Relaxed surfaces of NiIn3Rh4 (Im-3m)

Miller indices refer to the conventional cell with roughly a = 6.2 Å. A slab's termination, or an adsorbate's site, needn't be the most stable one. Unless it was free, the lattice is the bulk crystal's, which may come from another functional.

A (110) slab (18 In, 6 Ni and 24 Rh atoms), relaxed in PBEsol with the first 16 atoms held:
48
Lattice="6.2422 0 0 0 8.8278 0 0 0 25.3747" pbc="T T F"
In 0 0 11.584
Ni 3.121 0 11.584
Rh 1.561 2.207 11.584
Rh 4.682 2.207 11.584
Ni 0 4.414 11.584
In 3.121 4.414 11.584
Rh 1.561 6.621 11.584
Rh 4.682 6.621 11.584
Rh 1.561 0 13.791
Rh 4.682 0 13.791
In 0 2.207 13.791
In 3.121 2.207 13.791
Rh 1.561 4.414 13.791
Rh 4.682 4.414 13.791
In 0 6.621 13.791
In 3.121 6.621 13.791
In 3.121 0 6.925
In 0 4.414 6.925
Rh 1.561 2.207 7.283
Rh 4.682 2.207 7.283
Rh 1.561 6.621 7.283
Rh 4.682 6.621 7.283
Ni 0 0 7.386
Ni 3.121 4.414 7.386
Rh 1.611 0 9.376
Rh 4.632 0 9.376
In 0 2.191 9.394
In 3.121 2.223 9.394
Rh 1.511 4.414 9.376
Rh 4.732 4.414 9.376
In 0 6.637 9.394
In 3.121 6.605 9.394
Ni 0 0 15.93
Ni 3.121 4.414 15.93
In 3.121 0 15.983
Rh 1.561 2.207 16.016
Rh 4.682 2.207 16.016
In 0 4.414 15.983
Rh 1.561 6.621 16.016
Rh 4.682 6.621 16.016
Rh 1.443 0 18.004
Rh 4.799 0 18.004
Rh 1.678 4.414 18.004
Rh 4.564 4.414 18.004
In 3.121 2.147 18.399
In 0 2.267 18.399
In 0 6.56 18.399
In 3.121 6.681 18.399

A (211) slab (30 In, 10 Ni and 40 Rh atoms), relaxed in PBEsol with the first 32 atoms held:
80
Lattice="8.8278 0 0 0 10.8118 0 0 0 25.8076" pbc="T T F"
In 0 0 10.993
Ni 4.414 0 10.993
Rh 0 2.703 10.993
Rh 4.414 2.703 10.993
In 0 5.406 10.993
Ni 4.414 5.406 10.993
Rh 0 8.109 10.993
Rh 4.414 8.109 10.993
Rh 2.207 0.901 12.267
Rh 6.621 0.901 12.267
In 2.207 3.604 12.267
In 6.621 3.604 12.267
Rh 2.207 6.307 12.267
Rh 6.621 6.307 12.267
In 2.207 9.01 12.267
In 6.621 9.01 12.267
Ni 0 1.802 13.541
In 4.414 1.802 13.541
Rh 0 4.505 13.541
Rh 4.414 4.505 13.541
Ni 0 7.208 13.541
In 4.414 7.208 13.541
Rh 0 9.911 13.541
Rh 4.414 9.911 13.541
In 2.207 0 14.815
In 6.621 0 14.815
Rh 2.207 2.703 14.815
Rh 6.621 2.703 14.815
In 2.207 5.406 14.815
In 6.621 5.406 14.815
Rh 2.207 8.109 14.815
Rh 6.621 8.109 14.815
In 2.059 0.014 7.093
In 6.768 0.014 7.093
In 2.059 5.42 7.093
In 6.768 5.42 7.093
Rh 1.933 2.754 7.414
Rh 6.894 2.754 7.414
Rh 1.933 8.16 7.414
Rh 6.894 8.16 7.414
In 4.414 3.452 8.119
In 4.414 8.858 8.119
Rh 4.414 0.733 8.451
Rh 0 0.994 8.492
Rh 4.414 6.139 8.451
Rh 0 6.4 8.492
Ni 0 3.781 8.583
Ni 0 9.187 8.583
Rh 2.295 4.466 9.704
Rh 6.533 4.466 9.704
Rh 2.295 9.872 9.704
Rh 6.533 9.872 9.704
In 2.273 1.74 9.76
In 6.555 1.74 9.76
In 2.273 7.146 9.76
In 6.555 7.146 9.76
Rh 0 0.954 15.954
In 0 3.626 16.012
Ni 4.414 3.644 16.03
Rh 0 6.359 15.954
In 0 9.032 16.012
Ni 4.414 9.05 16.03
Rh 4.414 0.941 16.099
Rh 4.414 6.347 16.099
Rh 2.21 4.501 17.343
Rh 6.618 4.501 17.343
Rh 2.21 9.907 17.343
Rh 6.618 9.907 17.343
In 2.109 1.776 17.588
In 6.718 1.776 17.588
In 2.109 7.182 17.588
In 6.718 7.182 17.588
Ni 0 0.175 18.272
Rh 4.414 2.748 18.291
Ni 0 5.581 18.272
Rh 4.414 8.154 18.291
Rh 0 3.113 18.496
Rh 0 8.519 18.496
In 4.414 5.366 18.658
In 4.414 10.772 18.658

A (111) slab (18 In, 6 Ni and 24 Rh atoms, net moment 0.2 μB), relaxed in PBEsol with the first 20 atoms held:
48
Lattice="8.8278 0 0 4.4139 7.6451 0 0 0 25.1518" pbc="T T F"
Rh 2.207 1.274 10.774
Rh 6.621 1.274 10.774
Rh 4.414 5.097 10.774
Rh 8.828 5.097 10.774
Ni 4.414 2.548 11.675
In 8.828 2.548 11.675
In 6.621 6.371 11.675
In 11.035 6.371 11.675
Rh 0 0 12.576
Rh 4.414 0 12.576
Rh 2.207 3.823 12.576
Rh 6.621 3.823 12.576
In 2.207 1.274 13.477
In 6.621 1.274 13.477
In 4.414 5.097 13.477
Ni 8.828 5.097 13.477
Rh 4.414 2.548 14.378
Rh 8.828 2.548 14.378
Rh 6.621 6.371 14.378
Rh 11.035 6.371 14.378
Rh 10.838 3.944 7.475
Rh 8.835 7.414 7.475
In 2.143 1.237 7.85
In 6.739 1.179 7.971
In 4.391 5.246 7.971
Ni 8.835 5.101 8.325
Rh 8.855 2.511 8.989
Rh 4.418 2.551 9.006
Rh 6.602 6.413 8.989
Rh 11.013 6.359 8.998
In 6.63 3.828 9.704
Ni 13.229 7.638 9.803
In 4.411 0.06 9.963
In 2.257 3.79 9.963
In 6.659 3.845 15.186
Ni 13.223 7.634 15.158
In 4.407 0.021 15.418
In 2.222 3.806 15.418
Rh 2.127 1.228 16.135
Rh 8.838 5.103 16.075
Rh 6.644 1.287 16.17
Rh 4.436 5.11 16.17
Ni 4.39 2.534 16.793
In 11.011 6.357 17.199
In 8.828 2.631 17.296
In 6.692 6.329 17.296
Rh 0.015 0.008 17.497
Rh 6.354 3.669 17.674

A (100) slab (12 In, 4 Ni and 16 Rh atoms), relaxed in PBEsol:
32
Lattice="6.2422 0 0 0 6.2422 0 0 0 26.8244" pbc="T T F"
Rh 1.659 1.811 7.596
Rh 1.659 4.432 7.596
In 5.82 3.121 8.521
In 0.013 0 8.595
In 3.247 0 8.61
Ni 3.151 3.121 9.062
Rh 1.518 1.534 10.295
Rh 4.741 1.473 10.328
Rh 1.518 4.708 10.295
Rh 4.741 4.77 10.328
In 3.077 0 11.85
In 0.007 3.121 11.837
In 3.134 3.121 11.839
Ni 0.027 0 11.863
Rh 4.687 1.543 13.412
Rh 1.566 1.578 13.412
Rh 1.566 4.664 13.412
Rh 4.687 4.7 13.412
In 0.013 0 14.985
In 3.128 0 14.988
Ni 3.148 3.121 14.961
In 6.199 3.121 14.975
Rh 1.62 1.649 16.497
Rh 4.639 1.587 16.529
Rh 1.62 4.594 16.497
Rh 4.639 4.655 16.529
Ni 0.03 0 17.762
In 0.126 3.121 18.214
In 3.134 3.121 18.23
In 2.7 0 18.303
Rh 4.781 1.311 19.23
Rh 4.781 4.932 19.23
